Relaxed structures from a DFT study of a free-standing 0.81 nm diameter [111] nanowire of Ir (Fm-3m); 24 atoms per repeat

They can include metastable forms, forms that only their symmetry keeps from distorting, and reference structures, such as a clean host or a free molecule. Many lattices were held, and may come from another functional.

A wire (24 Ir atoms), relaxed in PBEsol:
24
Lattice="6.6725 0 0 0 18.9 0 0 -9.45 16.3679" pbc="T F F"
Ir 0.182 3.694 4.921
Ir 2.272 5.064 5.046
Ir 4.289 6.556 5.013
Ir 4.533 4.186 5.969
Ir 6.598 5.865 6.209
Ir 2.278 2.817 6.259
Ir 2.272 7.273 6.321
Ir 0 3.439 7.442
Ir 0.182 8.066 7.445
Ir 4.394 2.104 7.494
Ir 4.533 6.913 7.543
Ir 2.151 5.009 7.692
Ir 4.522 4.441 8.676
Ir 2.139 2.537 8.825
Ir 6.491 1.384 8.923
Ir 0 6.011 8.926
Ir 2.278 7.346 8.873
Ir 4.4 2.177 10.047
Ir 4.394 6.633 10.109
Ir 0.074 3.585 10.159
Ir 2.139 5.264 10.399
Ir 4.4 4.386 11.322
Ir 2.384 2.894 11.355
Ir 6.491 5.756 11.447

A wire (24 Ir atoms), relaxed in r2SCAN:
24
Lattice="6.6725 0 0 0 18.9 0 0 -9.45 16.3679" pbc="T F F"
Ir 0.197 3.698 4.882
Ir 4.33 6.54 5.04
Ir 2.307 5.06 5.067
Ir 4.553 4.101 5.877
Ir 2.287 2.801 6.24
Ir 6.614 5.839 6.254
Ir 2.307 7.257 6.335
Ir 0 3.391 7.414
Ir 0.197 8.098 7.422
Ir 4.386 2.08 7.49
Ir 4.553 7.035 7.571
Ir 2.133 4.966 7.766
Ir 4.54 4.484 8.602
Ir 2.119 2.415 8.797
Ir 6.476 1.352 8.946
Ir 2.287 7.37 8.878
Ir 0 6.059 8.954
Ir 4.365 2.193 10.033
Ir 0.059 3.611 10.114
Ir 4.385 6.649 10.128
Ir 2.119 5.349 10.491
Ir 2.343 2.91 11.328
Ir 4.365 4.39 11.301
Ir 6.476 5.752 11.486

A wire (24 Ir atoms, net moment 4 μB), relaxed in r2SCAN:
24
Lattice="6.6725 0 0 0 18.9 0 0 -9.45 16.3679" pbc="T F F"
Ir 0.193 3.69 4.889
Ir 4.345 6.537 5.046
Ir 2.306 5.059 5.067
Ir 4.544 4.102 5.889
Ir 2.284 2.792 6.233
Ir 6.623 5.847 6.241
Ir 2.306 7.257 6.337
Ir 0 3.392 7.414
Ir 0.193 8.096 7.433
Ir 4.388 2.069 7.485
Ir 4.545 7.024 7.576
Ir 2.127 4.965 7.769
Ir 4.545 4.485 8.599
Ir 2.128 2.426 8.792
Ir 6.48 1.354 8.935
Ir 2.284 7.381 8.883
Ir 0 6.058 8.953
Ir 4.366 2.193 10.031
Ir 0.05 3.603 10.127
Ir 4.388 6.658 10.135
Ir 2.128 5.348 10.479
Ir 2.327 2.913 11.322
Ir 4.366 4.391 11.3
Ir 6.48 5.76 11.479

A wire (24 Ir atoms), relaxed in r2SCAN:
24
Lattice="6.6725 0 0 0 18.9 0 0 -9.45 16.3679" pbc="T F F"
Ir 0.182 3.694 4.881
Ir 2.309 5.046 5.094
Ir 4.374 6.516 5.083
Ir 4.527 4.054 5.863
Ir 2.286 2.759 6.207
Ir 6.64 5.827 6.274
Ir 2.309 7.24 6.361
Ir 0 3.377 7.406
Ir 0.182 8.101 7.426
Ir 4.387 2.029 7.47
Ir 4.527 7.071 7.605
Ir 2.112 4.934 7.823
Ir 4.56 4.516 8.545
Ir 2.146 2.379 8.763
Ir 6.491 1.349 8.942
Ir 2.286 7.42 8.898
Ir 0 6.073 8.962
Ir 4.364 2.21 10.007
Ir 0.033 3.622 10.094
Ir 4.387 6.691 10.161
Ir 2.146 5.396 10.505
Ir 2.298 2.934 11.285
Ir 4.364 4.404 11.273
Ir 6.491 5.757 11.487
